Relaxed surfaces of La12GaSi5 (Immm)

Miller indices refer to the conventional cell with roughly a = 9.9 Å, b = 10.3 Å, c = 10.5 Å. A slab's termination, or an adsorbate's site, needn't be the most stable one. Unless it was free, the lattice is the bulk crystal's, which may come from another functional.

A (110) slab (4 Ga, 48 La and 20 Si atoms), relaxed in r2SCAN+rVV10:
72
Lattice="10.4995 0 0 0 14.2455 0 0 0 29.8741" pbc="T T F"
La 0 3.737 8.527
La 5.25 10.949 8.507
Si 5.25 13.834 8.525
Ga 0 0.632 8.653
La 3.019 1.581 9.014
La 7.481 1.581 9.014
La 2.484 8.693 9.235
La 8.015 8.693 9.235
La 2.022 12.286 9.669
La 8.478 12.286 9.669
La 3.424 5.07 9.872
La 7.075 5.07 9.872
Si 0 9.97 10.352
Si 5.25 2.756 10.773
La 0 6.552 10.87
Si 1.2 3.667 11.338
Si 9.3 3.667 11.338
Si 4.049 10.722 11.33
Si 6.45 10.722 11.33
La 5.25 13.685 11.474
La 0 0.693 11.584
La 5.25 7.829 11.845
Si 0 11.766 12.04
Si 5.25 4.602 12.335
La 1.767 9.369 12.816
La 8.733 9.369 12.816
La 3.318 2.285 13.023
La 7.182 2.285 13.023
La 2.605 6.018 13.459
La 7.895 6.018 13.459
La 2.411 12.939 13.608
La 8.088 12.939 13.608
La 0 3.349 14.3
La 5.25 10.445 14.284
Ga 5.25 0.22 14.814
Si 0 0.349 14.888
Si 5.25 7.343 14.986
Ga 0 7.472 15.061
La 5.25 4.344 15.574
La 0 11.493 15.59
La 2.838 8.999 16.266
La 7.661 8.999 16.266
La 2.645 1.675 16.415
La 7.855 1.675 16.415
La 1.932 5.407 16.851
La 8.568 5.407 16.851
La 3.483 12.57 17.058
La 7.016 12.57 17.058
Si 0 3.09 17.539
Si 5.25 10.173 17.834
La 0 14.109 18.029
La 5.25 7 18.29
La 0 8.253 18.4
Si 4.05 4.025 18.536
Si 6.45 4.025 18.536
Si 1.201 11.216 18.544
Si 9.299 11.216 18.544
La 5.25 1.141 19.004
Si 0 4.937 19.102
Si 5.25 11.968 19.522
La 1.826 2.623 20.002
La 8.674 2.623 20.002
La 3.228 9.652 20.205
La 7.272 9.652 20.205
La 2.766 13.245 20.64
La 7.734 13.245 20.64
La 2.231 6.111 20.86
La 8.269 6.111 20.86
Ga 5.25 7.061 21.221
La 5.25 3.955 21.347
Si 0 8.104 21.349
La 0 10.989 21.367

A (101) slab (4 Ga, 48 La and 20 Si atoms), relaxed in r2SCAN+rVV10:
72
Lattice="8.8484 0 0 3.0778 16.7294 0 0 0 30.0224" pbc="T T F"
La 6.002 14.689 8.434
Ga 3.366 16.568 8.413
La 8.82 6.318 8.55
Si 8.389 12.907 8.75
Si 2.395 4.65 8.774
La 2.575 13.27 9.335
La 3.117 1.651 9.398
La 3.091 7.735 9.439
La 8.339 2.855 9.509
La 5.577 11.272 9.497
La 5.416 4.669 9.578
La 9.306 10.058 9.552
La 9.095 16.325 9.555
La 6.446 8.045 11.234
Si 2.887 10.636 11.209
Si 9.467 7.414 11.333
Si 5.147 13.741 11.27
Si 6.574 15.763 11.307
La 3.534 16.403 11.258
Si 5.647 2.25 11.391
Si 8.014 5.39 11.369
La 2.189 4.739 11.732
La 8.161 13.133 11.662
La 3.052 1.601 13.216
La 3.274 8.175 13.164
La 2.589 13.26 13.16
La 8.207 2.677 13.279
La 5.355 5.028 13.323
La 8.973 10.019 13.31
La 5.376 11.016 13.264
La 9.211 16.383 13.321
La 8.851 6.375 14.198
Si 6.339 8.126 14.225
La 5.916 14.661 14.171
Si 3.434 16.462 14.254
Ga 2.548 4.328 15.042
Ga 8.653 12.919 14.98
Si 7.767 0.784 15.769
Si 4.862 9.12 15.797
La 2.35 10.871 15.824
La 5.285 2.585 15.852
La 1.99 0.863 16.702
La 2.228 7.227 16.713
La 5.846 12.218 16.699
La 2.994 14.569 16.743
La 5.825 6.231 16.759
La 8.149 15.645 16.806
La 8.612 3.986 16.862
La 7.927 9.072 16.858
La 9.012 12.507 18.29
La 3.04 4.114 18.361
Si 5.554 14.997 18.631
Si 4.627 1.483 18.715
Si 10.582 9.833 18.689
Si 3.187 11.856 18.653
La 7.667 0.843 18.765
Si 6.054 3.505 18.752
Si 8.314 6.61 18.814
La 4.755 9.201 18.788
La 5.785 12.577 20.445
La 2.106 0.922 20.468
La 5.624 5.974 20.526
La 1.895 7.189 20.47
La 2.862 14.392 20.514
La 8.11 9.511 20.584
La 8.084 15.596 20.624
La 8.626 3.977 20.687
Si 8.806 12.596 21.248
Si 2.812 4.339 21.273
La 2.381 10.929 21.472
Ga 7.835 0.679 21.609
La 5.199 2.558 21.589

A (100) slab (3 Ga, 36 La and 15 Si atoms), relaxed in r2SCAN+rVV10:
54
Lattice="10.2726 0 0 0 10.4995 0 0 0 30.2093" pbc="T T F"
La 5.136 3.319 8.157
La 5.136 7.181 8.157
La 3.029 0 8.343
La 7.244 0 8.343
La 1.972 2.967 9.903
La 8.3 2.967 9.903
La 1.972 7.532 9.903
La 8.3 7.532 9.903
Ga 0 0 10.154
Si 5.136 1.187 10.22
Si 3.946 5.25 10.224
Si 6.327 5.25 10.224
Si 5.136 9.312 10.22
Si 0 5.25 10.478
La 5.136 3.36 12.307
La 5.136 7.139 12.307
La 3.24 0 12.47
La 7.033 0 12.47
La 0 1.912 12.949
La 1.911 5.25 12.9
La 8.361 5.25 12.9
La 0 8.588 12.949
Si 1.214 0 15.105
Si 5.136 0 15.105
Si 9.059 0 15.105
La 3.108 2.554 15.105
La 7.164 2.554 15.105
Si 0 4.069 15.105
Ga 5.136 5.25 15.105
Si 0 6.431 15.105
La 3.108 7.946 15.105
La 7.164 7.946 15.105
La 0 1.912 17.26
La 1.911 5.25 17.309
La 8.361 5.25 17.309
La 0 8.588 17.26
La 3.24 0 17.739
La 7.033 0 17.739
La 5.136 3.36 17.902
La 5.136 7.139 17.902
Si 0 5.25 19.731
Si 5.136 1.187 19.989
Si 3.946 5.25 19.985
Si 6.327 5.25 19.985
Si 5.136 9.312 19.989
Ga 0 0 20.055
La 1.972 2.967 20.306
La 8.3 2.967 20.306
La 1.972 7.532 20.306
La 8.3 7.532 20.306
La 3.029 0 21.867
La 7.244 0 21.867
La 5.136 3.319 22.052
La 5.136 7.181 22.052

A (132) slab (4 Ga, 48 La and 20 Si atoms), relaxed in r2SCAN+rVV10 with the first 34 atoms held:
72
Lattice="8.8484 0 0 -4.0691 21.841 0 0 0 25.8923" pbc="T T F"
Si 2.28 0.07 10.813
La 2.513 15.541 10.831
La 5.346 0.954 10.996
Si 6.089 10.111 11.186
La -0.149 8.301 11.333
La 2.297 19.163 11.283
La 2.145 3.074 11.384
Ga 2.619 6.41 11.569
Si 5.009 17.331 11.569
La 5.387 4.52 11.805
La 3.093 9.747 11.754
La -1.128 15.498 11.855
Si 7.998 2.71 11.952
La -0.108 11.867 12.142
Si 2.958 12.751 12.326
La -1.345 19.121 12.308
La 4.566 21.61 12.564
La -0.053 5.337 13.328
La 5.858 7.826 13.585
Si 1.555 14.195 13.567
La 4.621 15.08 13.75
Si 0.584 2.396 13.94
La 5.641 11.448 14.037
La 3.196 0.585 14.087
La 1.42 17.2 14.138
Si -0.496 9.616 14.323
Ga 1.894 20.536 14.323
La 6.437 2.031 14.508
La 2.216 7.783 14.609
La 4.661 18.646 14.56
Si -1.576 16.836 14.706
La 3.236 4.152 14.896
Si 6.302 5.036 15.08
La 1.999 11.406 15.062
La 2.015 20.614 7.77
La 2.209 8.932 8.088
La 2.965 1.284 8.158
Si 2.741 17.962 8.45
Si -0.365 7.481 8.453
La -1.225 10.482 8.473
La 2.44 5.42 8.693
La 5.106 16.205 8.75
La -0.105 17.35 8.762
Si 4.938 3.422 8.983
La 7.961 1.565 9.232
Si 4.662 10.377 9.205
La 2.142 12.512 9.156
La -3.373 19.561 9.248
Ga -0.569 13.984 9.337
La 7.878 4.664 9.423
La 5.384 7.414 9.568
Si -0.299 20.419 9.623
La 5.456 13.02 10.494
La -0.943 13.927 15.398
Si 4.812 6.528 16.269
La -0.871 19.533 16.325
La 0.704 0.442 16.469
La -0.962 7.386 16.644
Ga 5.082 12.963 16.555
La 0.621 3.54 16.661
La 2.371 14.435 16.737
Si -0.149 16.57 16.687
Si 3.644 1.683 16.909
La 4.618 9.597 17.131
La -0.593 10.741 17.143
La 2.073 21.526 17.199
Si 1.772 8.985 17.442
La 5.738 16.465 17.419
Si 4.878 19.466 17.44
La 5.617 3.822 17.734
La 2.304 18.015 17.805
La 2.498 6.333 18.122

A (110) slab (2 Ga, 24 La and 10 Si atoms), relaxed in r2SCAN+rVV10 with the first 13 atoms held:
36
Lattice="8.8484 0 0 -2.619 8.4519 0 0 0 29.2675" pbc="T T F"
Si -0.584 6.952 12.235
La 0.213 4.063 12.903
La 2.412 7.046 12.903
La 2.482 1.373 13.526
La 5.653 5.675 13.526
La 6.124 2.008 14.33
Si 8.619 0.169 14.937
Ga 2.885 4.395 14.937
La -0.353 6.782 15.544
La 0.118 3.115 16.348
La 3.288 7.417 16.348
La 3.359 1.744 16.971
La 5.558 4.727 16.971
Si 3.49 3.95 8.442
La 5.895 2.177 8.506
Ga 8.461 0.286 8.734
La 0.596 3.314 8.963
La 3.24 6.902 8.963
La 2.775 0.399 9.722
La 6.669 5.683 9.722
Si 0.839 5.903 10.582
La 3.576 3.886 11.344
Si 5.197 1.216 11.398
Si 6.606 3.127 11.398
La 8.3 0.404 11.66
Si 6.347 1.843 17.652
La -2.51 8.372 18.087
Si -0.869 5.673 18.518
Si 0.553 7.603 18.518
La 2.212 4.892 18.675
Si 4.881 2.924 19.347
La 5.635 0.017 20.047
La 7.881 3.064 20.047
La 2.463 1.5 20.618
La 5.526 5.655 20.618
La 0.452 6.188 21.208

A (411) slab (5 Ga, 60 La and 25 Si atoms), relaxed in r2SCAN+rVV10 with the first 37 atoms held:
90
Lattice="14.689 0 0 7.0237 15.4924 0 0 0 29.0038" pbc="T T F"
Si 13.504 11.511 12.294
La 10.358 11.957 12.444
La 15.853 3.262 12.498
Ga 7.024 12.349 12.576
La 5.86 5.943 12.654
La 18.378 12.74 12.707
Si 15.232 13.186 12.857
La 16.851 6.89 13.221
La 13.204 5.718 13.323
La 9.507 6.815 13.443
Si 11.461 15.045 13.482
La 14.203 0.008 13.635
Si 10.937 0.336 13.745
La 7.67 0.665 13.856
Si 2.747 1.12 14.009
La 4.701 9.35 14.047
La 15.693 10.447 14.167
La 12.045 9.275 14.27
Si 13.664 2.979 14.633
La 10.518 3.425 14.783
La 8.348 10.222 14.837
Ga 7.184 3.817 14.915
La 3.85 4.208 15.046
La 13.044 12.903 14.993
Si 15.393 4.654 15.196
La 9.346 13.851 15.559
La 20.388 12.679 15.662
Si 11.622 6.513 15.821
La 16.691 13.776 15.782
La 6.698 6.968 15.974
Si 3.432 7.297 16.084
La 14.854 7.626 16.195
Si 9.931 8.081 16.348
La 4.861 0.818 16.386
La 1.164 1.915 16.506
La 12.206 0.743 16.609
Si 6.159 9.939 16.972
La 8.392 4.425 8
La 5.746 7.291 8.691
La 5.721 1.919 8.928
Si 12.024 1.214 9.048
La 14.544 2.963 9.031
La 16.605 8.195 9.152
Si 10.531 2.977 9.411
Si 2.724 2.176 9.686
La 19.28 10.67 9.721
La 3.157 5.098 9.874
Si 6.233 4.582 10.021
La 11.077 6.007 10.129
La 15.761 11.782 10.158
La 20.416 14.501 10.216
Ga 14.711 5.776 10.528
Si 8.017 6.189 10.455
La 9.693 0.064 10.722
La 12.938 14.196 11.017
La 13.689 8.814 11.083
La 7.593 9.286 11.147
Si 4.239 8.035 11.157
La 9.3 15.187 11.28
Si 10.628 8.913 11.54
La 8.528 3.449 11.728
Si 17.258 9.68 11.719
La 12.22 2.396 11.892
La 4.85 2.306 12.043
La 8.508 1.736 17.065
La 17.672 10.241 17.244
Ga 14.275 10.872 17.274
La 13.182 4.4 17.395
Si 7.834 11.545 17.536
La 10.892 11.376 17.727
La 9.51 5.416 17.91
La 16.636 5.409 17.926
La 5.852 4.334 18.139
Si 18.699 13.392 18.109
La 12.283 8.098 18.354
Si 10.512 14.414 18.387
La 13.601 14.119 18.581
Si 16.995 15.016 18.61
La 4.566 8.037 18.741
La 8.375 8.827 18.825
La 7.554 14.248 18.843
Ga 13.954 1.618 19.089
Si 6.341 1.579 19.25
La 16.349 12.167 19.611
La 3.385 1.525 19.665
Si 8.155 3.107 19.689
La 5.595 11.381 19.659
La 11.116 2.779 19.907
La 19.23 14.938 20.678
La 8.523 0.454 21.039

A (013) slab (4 Ga, 48 La and 20 Si atoms), relaxed in r2SCAN+rVV10 with the first 29 atoms held:
72
Lattice="9.8696 0 0 -4.9348 16.2787 0 0 0 28.7646" pbc="T T F"
La -2.35 12.868 12.204
La 2.35 12.868 12.204
La 4.935 5.958 12.573
La 2.114 3.766 12.692
La 7.755 3.766 12.692
Si 4.935 14.586 12.789
La 2.82 9.126 12.887
La 7.049 9.126 12.887
La 0 6.934 13.005
La 2.585 0.025 13.375
La 7.285 0.025 13.375
Si 0 14.204 13.909
Si 0 1.999 14.047
La 0 10.79 14.319
Ga 4.935 3.169 14.446
La 4.935 11.827 14.572
Si 0 4.339 14.844
Si 4.935 8.412 14.983
La 2.585 6.313 15.517
La 7.285 6.313 15.517
La 4.935 15.682 15.886
La -2.114 13.49 16.005
La 2.114 13.49 16.005
Si 0 8.031 16.102
La 2.114 2.571 16.2
La 7.755 2.571 16.2
La 4.935 0.379 16.318
La -2.585 9.749 16.687
La 2.585 9.749 16.687
Ga 0 0.356 8.389
Si 0 5.46 8.418
La 0 8.458 8.423
Si 4.935 2 8.725
La 2.034 3.104 8.655
La 7.836 3.104 8.655
La -2.86 10.325 9.327
La 2.86 10.325 9.327
La -1.905 15.857 9.32
La 1.905 15.857 9.32
La 0 12.482 9.661
Si 4.935 4.257 9.799
La 4.935 13.659 9.847
La 2.63 6.512 9.864
La 7.239 6.512 9.864
Si 0 4.532 10.611
Si 4.935 8.547 10.667
La 0 1.041 11.211
Ga 0 9.847 11.214
Si 4.935 10.898 11.463
Si 0 14.945 11.601
La 4.935 1.809 11.698
La 4.935 4.541 17.161
Si 4.935 7.669 17.28
Si 0 11.749 17.375
Ga 4.935 12.689 17.667
La 0 5.405 17.752
Si 0 14.052 18.216
Si 0 1.764 18.255
La 0 9.145 18.91
La -2.301 16.082 19.015
La 2.301 16.082 19.015
Si 4.935 2.048 19.057
La 4.935 10.063 19.259
La 3.128 6.75 19.521
La 6.741 6.75 19.521
La -2.028 12.269 19.621
La 2.028 12.269 19.621
La 2.11 3.133 20.116
La 7.76 3.133 20.116
Si 4.935 4.302 20.137
La 4.935 14.142 20.422
Si 0 0.876 20.473

A (114) slab (5 Ga, 60 La and 25 Si atoms), relaxed in r2SCAN+rVV10 with the first 28 atoms held:
90
Lattice="14.2455 0 0 6.5529 15.1713 0 0 0 27.6511" pbc="T T F"
La 8.306 8.062 11.807
La 15.429 8.095 11.895
Si 9.365 14.453 12.298
La 9.077 4.366 12.397
La 20.316 14.059 12.443
La 14.443 13.239 12.745
La 4.884 7.761 12.791
Si 11.148 12.846 12.89
La 12.777 4.032 13.293
La 5.654 4.065 13.382
La 17.06 10.88 13.616
Si 17.379 14.058 13.704
La 5.169 0.549 13.805
La 16.2 4.9 13.846
Ga 6.838 10.311 13.826
Si 13.961 10.311 13.826
Si 10.542 6.563 13.947
La 10.861 9.741 14.035
La 1.469 1.385 14.27
La 8.591 1.417 14.358
Si 16.773 7.775 14.761
La 13.478 7.382 14.906
La 8.792 12.86 14.86
La 7.605 6.562 15.208
La 12.291 1.084 15.254
Si 4.31 6.168 15.353
La 12.492 12.526 15.756
La 19.615 12.559 15.844
La 6.981 11.225 7.792
La 12.132 5.926 7.904
Si 18.312 10.866 8.258
La 9.625 8.791 8.542
La 5.476 2.365 8.704
La 9.101 3.068 8.826
La 3.549 7.855 8.818
Si 9.869 11.94 8.785
La 18.55 13.755 8.763
La 12.913 2.2 8.859
Si 3.591 4.687 9.032
Ga 14 8.183 9.271
Si 6.65 8.671 9.346
La 8.112 14.724 9.511
Si 9.667 5.903 9.7
La 15.775 11.165 9.673
La 6.478 5.66 9.802
La 15.457 15.123 9.831
La 14.827 4.929 10.07
La 11.584 14.13 10.11
Si 11.458 4.368 10.379
La 12.372 10.733 10.745
La 3.113 2.396 11.14
Si 3.459 5.64 11.196
La 5.06 10.74 11.15
Ga 7.02 1.884 11.363
La 11.881 7.26 11.368
La 8.699 11.49 11.424
Si 14.331 1.929 11.478
Si 17.357 13.208 11.46
La 11.126 1.231 11.578
La 10.242 4.219 16.073
Si 7.037 3.521 16.173
Si 10.564 7.413 16.191
La 4.977 9.131 16.227
Ga 14.348 3.566 16.288
La 16.04 13.361 16.283
La 4.01 3.054 16.511
La 8.616 9.881 16.501
Si 10.217 14.981 16.455
La 15.549 9.888 16.907
Si 9.91 1.082 17.272
La 16.337 6.491 17.541
La 6.541 0.52 17.581
La 12.464 5.498 17.821
La 7.198 14.961 17.849
La 12.146 9.456 17.978
Si 18.255 14.718 17.951
La 5.564 5.897 18.14
Si 7.026 11.95 18.306
Ga 13.922 12.438 18.38
Si 3.532 0.762 18.62
La 12.267 2.382 18.825
La 8.455 3.25 18.792
La 10.127 12.766 18.833
La 1.647 3.085 18.947
La 9.372 6.866 18.888
Si 3.807 8.681 18.866
La 18.296 11.83 19.109
Si 9.609 9.756 19.393
La 15.789 14.695 19.747
La 6.695 9.396 19.859

A (211) slab (3 Ga, 36 La and 15 Si atoms), relaxed in r2SCAN+rVV10 with the first 18 atoms held:
54
Lattice="8.8484 0 0 0.2663 14.6866 0 0 0 27.3728" pbc="T T F"
La 8.177 1.176 11.947
Si 3.225 4.38 11.916
La 3.003 14.151 12.184
Si 2.656 10.89 12.377
La 2.309 7.629 12.571
Si 1.821 2.714 12.839
La 5.717 5.917 12.807
La 6.244 13.254 13.393
La 4.887 2.235 13.604
La 5.151 9.575 13.799
Si 0.392 13.659 13.932
La 8.793 10.521 14.195
Ga 8.39 7.194 14.425
La 7.987 3.866 14.655
Si 7.539 0.728 14.918
La 2.78 4.812 15.051
La 3.044 12.153 15.246
La 1.687 1.134 15.457
La 8.362 5.412 7.976
La 5.872 8.764 7.966
Si 0.93 11.986 7.985
La 3.491 13.134 8.424
La 7.975 14.378 8.448
Si 7.913 10.844 8.819
Si 8.344 2.663 9.037
La 3.347 5.918 9.315
La 2.282 9.658 9.459
La 2.325 2.235 9.787
Si 6.341 6.355 9.842
La 5.576 3.093 9.957
Ga 5.541 14.613 10.47
La 5.469 11.374 10.598
Si 4.946 8.159 10.744
La 0.408 12.344 11.076
La 7.997 8.594 11.151
La 0.146 4.888 11.253
La 2.167 8.42 15.958
Si 6.124 11.598 15.996
La 5.654 6.87 16.238
Si 5.343 3.593 16.37
La 5.115 0.386 16.783
La 8.581 13.131 16.946
Si 4.628 9.987 16.953
La 8.775 5.848 17.612
La 7.62 1.982 17.724
La 7.689 9.438 17.717
Ga 2.755 13.947 17.889
Si 2.936 6.203 18.024
La 2.857 3.027 18.222
Si 1.596 8.041 18.878
La 2.026 11.04 18.881
La 5.42 12.245 18.879
La 5.352 4.682 19.062
La 4.469 8.444 19.517

A (310) slab (4 Ga, 48 La and 20 Si atoms), relaxed in r2SCAN+rVV10 with the first 40 atoms held:
72
Lattice="10.4995 0 0 -5.2497 16.1798 0 0 0 30.6222" pbc="T T F"
La 0 14.11 12.06
Ga 0 6.773 12.178
Si 5.25 6.773 12.178
La 5.25 15.616 12.296
La 3.397 1.237 12.625
La 7.103 1.237 12.625
La -2.672 8.713 12.799
La 2.672 8.713 12.799
La 0 2.893 13.403
Si 5.25 10.488 13.368
Si -1.183 11.665 13.745
Si 1.183 11.665 13.745
La 5.25 4.256 14.086
Si 5.25 12.842 14.122
La -2.672 14.617 14.69
La 2.672 14.617 14.69
La -1.853 5.913 14.864
La 1.853 5.913 14.864
La 5.25 7.713 15.193
Si 0 0.376 15.311
Ga 5.25 0.376 15.311
La 0 9.219 15.429
La -3.397 11.02 15.758
La 3.397 11.02 15.758
La 2.578 2.316 15.932
La 7.922 2.316 15.932
Si 0 4.091 16.501
La 0 12.676 16.536
Si 4.067 5.268 16.878
Si 6.433 5.268 16.878
La 5.25 14.039 17.219
Si 0 6.445 17.255
La -2.578 8.22 17.823
La 2.578 8.22 17.823
La -1.853 15.696 17.997
La 1.853 15.696 17.997
La 0 1.316 18.326
Si 0 10.159 18.444
Ga 5.25 10.159 18.444
La 5.25 2.823 18.562
La 0 0.686 8.263
La 3.295 2.531 8.671
La 7.204 2.531 8.671
La -2.206 15.014 9.235
La 2.206 15.014 9.235
Si 0 12.896 9.461
La 0 4.66 9.605
Ga 5.25 14.176 9.649
Si 5.25 0.719 10.249
Si 1.197 2.086 10.709
Si 9.302 2.086 10.709
Si 5.25 2.994 10.975
La 0 10.364 11.108
La 2.964 4.995 11.298
La 7.535 4.995 11.298
La -3.321 12.252 11.635
La 3.321 12.252 11.635
La 1.885 4.703 18.896
La 8.614 4.703 18.896
La -2.263 11.904 19.321
La 2.263 11.904 19.321
La 5.25 6.358 19.458
Si 0 13.932 19.63
Si -4.042 15.049 19.952
Si 4.042 15.049 19.952
Si 5.25 0.078 20.415
La 5.25 12.397 20.965
La 2.62 1.567 21.088
La 7.879 1.567 21.088
La -1.942 14.346 21.932
La 1.942 14.346 21.932
La 5.25 15.729 22.601

A (310) slab (6 Ga, 72 La and 30 Si atoms), relaxed in r2SCAN+rVV10 with the first 40 atoms held:
108
Lattice="10.4995 0 0 -5.2497 16.1798 0 0 0 36.8884" pbc="T T F"
La 5.25 7.713 15.193
Si 0 0.376 15.311
Ga 5.25 0.376 15.311
La 0 9.219 15.429
La -3.397 11.02 15.758
La 3.397 11.02 15.758
La 2.578 2.316 15.932
La 7.922 2.316 15.932
Si 0 4.091 16.501
La 0 12.676 16.536
Si 4.067 5.268 16.878
Si 6.433 5.268 16.878
La 5.25 14.039 17.219
Si 0 6.445 17.255
La -2.578 8.22 17.823
La 2.578 8.22 17.823
La -1.853 15.696 17.997
La 1.853 15.696 17.997
La 0 1.316 18.326
Si 0 10.159 18.444
Ga 5.25 10.159 18.444
La 5.25 2.823 18.562
La 1.853 4.623 18.891
La 8.647 4.623 18.891
La -2.578 12.099 19.065
La 2.578 12.099 19.065
Si 0 13.874 19.634
La 5.25 6.28 19.669
Si -4.067 15.051 20.011
Si 4.067 15.051 20.011
Si 5.25 0.048 20.388
La 0 7.643 20.352
La 2.672 1.823 20.956
La 7.827 1.823 20.956
La 3.397 9.299 21.13
La 7.103 9.299 21.13
La 0 11.1 21.46
Ga 0 3.763 21.577
Si 5.25 3.763 21.577
La 5.25 12.606 21.695
La 0 0.705 8.317
La 3.337 2.493 8.728
La 7.163 2.493 8.728
La -2.182 14.988 9.279
La 2.182 14.988 9.279
La 0 4.71 9.589
Ga 5.25 14.138 9.621
Si 0 12.975 9.749
Si 5.25 0.659 10.349
Si 1.189 2.166 10.744
Si 9.31 2.166 10.744
Si 5.25 2.928 11.055
La 0 10.344 11.12
La 3.002 4.942 11.302
La 7.498 4.942 11.302
La -3.276 12.266 11.595
La 3.276 12.266 11.595
Ga 0 6.671 12.21
La 5.25 15.599 12.229
Si 5.25 6.71 12.369
La 0 14.179 12.431
La 3.324 1.198 12.645
La 7.175 1.198 12.645
La 2.889 8.701 12.566
La 7.61 8.701 12.566
Si 5.25 10.521 13.326
La 0 3.075 13.432
Si -1.19 11.573 13.72
Si 1.19 11.573 13.72
Si 5.25 12.844 14.003
La 5.25 4.128 14.167
La -2.735 14.569 14.813
La 2.735 14.569 14.813
La -1.906 5.921 14.851
La 1.906 5.921 14.851
La -1.91 14.392 22.058
La 1.91 14.392 22.058
La 2.588 5.76 22.242
La 7.912 5.76 22.242
La 0 0.115 22.689
Si 5.25 7.467 22.779
Si -1.196 8.706 23.187
Si 1.196 8.706 23.187
La 5.25 1.1 23.408
Si 5.25 9.81 23.486
La 1.859 3.077 24.243
La 8.64 3.077 24.243
La -2.895 11.601 24.371
La 2.895 11.601 24.371
La 5.25 4.695 24.535
Si 5.25 13.627 24.466
Ga 0 13.445 24.644
La 0 6.408 25.027
La 3.384 8.077 25.189
La 7.115 8.077 25.189
La -3.066 15.412 25.533
La 3.066 15.412 25.533
La 0 10.041 25.672
Si 0 1.303 25.799
Si 4.041 2.169 26.12
Si 6.459 2.169 26.12
Si 0 3.575 26.691
La 0 15.678 27.084
La 2.746 4.926 27.378
La 7.754 4.926 27.378
La 1.923 1.552 28.13
La 8.576 1.552 28.13
La 5.25 2.765 28.804

A (101) slab (2 Ga, 24 La and 10 Si atoms), relaxed in r2SCAN+rVV10 with the first 13 atoms held:
36
Lattice="8.8484 0 0 2.8853 8.3647 0 0 0 29.2364" pbc="T T F"
La 8.272 3.396 13.181
La 5.907 6.712 13.181
La 6.122 0.285 13.299
La 2.266 5.694 13.299
Si 0.339 0.242 14.201
La 2.832 2.019 14.225
Ga 5.504 3.924 15.011
La 8.177 5.829 15.797
Si 10.669 7.606 15.821
La 8.743 2.154 16.723
La 4.887 7.563 16.723
La 5.101 1.135 16.841
La 2.737 4.452 16.841
Ga 0.267 0.19 8.405
La 2.894 2.063 8.46
Si 5.321 3.794 8.759
La 8.338 3.542 9.398
La 6.067 6.727 9.398
La 6.036 0.513 9.489
La 2.453 5.539 9.489
La 0.468 0.334 11.242
Si 3.512 0.979 11.325
Si 2.071 3 11.325
Si 8.579 6.116 11.261
La 5.076 3.619 11.682
La 5.967 4.254 18.295
Si 2.332 1.662 18.707
Si 8.972 4.877 18.687
Si 7.536 6.892 18.687
La 10.559 7.527 18.807
La 4.777 1.166 20.508
La 8.523 2.396 20.494
La 2.66 4.136 20.508
La 5.044 7.276 20.494
Si 5.718 4.076 21.239
La 8.106 5.778 21.482

A (323) slab (5 Ga, 60 La and 25 Si atoms), relaxed in r2SCAN+rVV10 with the first 31 atoms held:
90
Lattice="14.41 0 0 0.4452 17.0044 0 0 0 26.3002" pbc="T T F"
Si 10.585 4.254 11.253
La 1.502 0.542 11.469
La 5.15 0.693 11.67
Ga 7.205 13.963 11.817
La 8.814 10.229 11.964
La 12.463 10.38 12.164
Si 3.38 6.668 12.38
La 10.487 13.631 12.529
La 5.258 11.344 12.614
La 1.609 11.594 12.601
Si 13.548 13.621 12.551
La 0.582 7.903 12.657
Si 10.585 7.788 12.903
La 6.178 7.673 13.149
La 5.15 3.982 13.205
La 1.502 4.233 13.192
La 10.683 1.946 13.277
Si 7.622 1.956 13.255
Si 3.38 8.908 13.426
La 8.707 5.196 13.641
La 12.355 5.347 13.842
Ga 13.965 1.613 13.989
La 1.609 14.884 14.136
La 5.258 15.035 14.336
Si 10.585 11.323 14.552
La 2.837 1.281 14.701
Si 5.898 1.271 14.723
La 7.787 12.557 14.829
La 12.463 15.998 14.786
La 8.814 16.249 14.773
Si 3.38 12.443 15.075
La 12.163 1.014 8.051
Si 13.675 3.873 8.191
La 10.801 4.342 8.236
La 1.743 2.129 8.282
Si 3.965 14.178 8.256
La 1.171 15.364 8.26
La 4.881 2.079 8.533
La 11.126 9.411 8.74
La 5.723 11.632 8.697
La 6.726 15.292 8.747
Si 8.197 9.732 9.023
La 1.787 11.952 9.027
Si 3.886 16.49 9.05
Si 10.866 15.199 9.159
La 9.092 12.75 9.479
La 12.958 12.971 9.524
La 1.549 5.587 9.679
La 4.986 5.739 9.92
Ga 14.292 9.472 9.916
Si 10.628 2.06 10.267
La 3.302 8.961 10.313
La 8.82 6.956 10.373
Si 6.367 9.032 10.384
La 12.504 6.694 10.484
La 7.786 3.226 10.55
Si 3.189 3.153 10.786
La 8.964 16.771 10.865
La 13.475 3.06 11.051
Si 0.913 14.289 11.078
La 3.991 14.29 11.242
La 12.877 16.345 11.165
La 13.395 12.413 15.294
La 8.526 8.947 15.371
La 3.456 6.538 15.546
Si 0.386 6.567 15.459
La 12.291 8.705 15.49
Si 10.554 13.551 15.633
La 1.699 9.857 15.812
Ga 6.831 6.032 15.889
La 4.935 9.947 16.199
La 8.296 2.514 16.317
La 12.036 2.762 16.404
Si 3.274 15.993 16.824
La 4.973 3.567 16.904
Si 12.998 5.803 16.854
La 0.041 0.201 17.037
La 1.031 3.854 17.037
La 9.985 6.147 17.021
Si 10.295 0.242 17.142
La 5.585 0.116 17.536
Si 7.392 11.323 17.457
La 1.774 13.272 17.517
La 5.019 13.362 17.485
Si 2.813 1.31 17.659
Ga 13.769 10.624 17.683
La 10.424 11.175 17.701
La 8.839 14.617 17.87
La 12.004 14.615 18.018
La 0.465 7.691 18.24
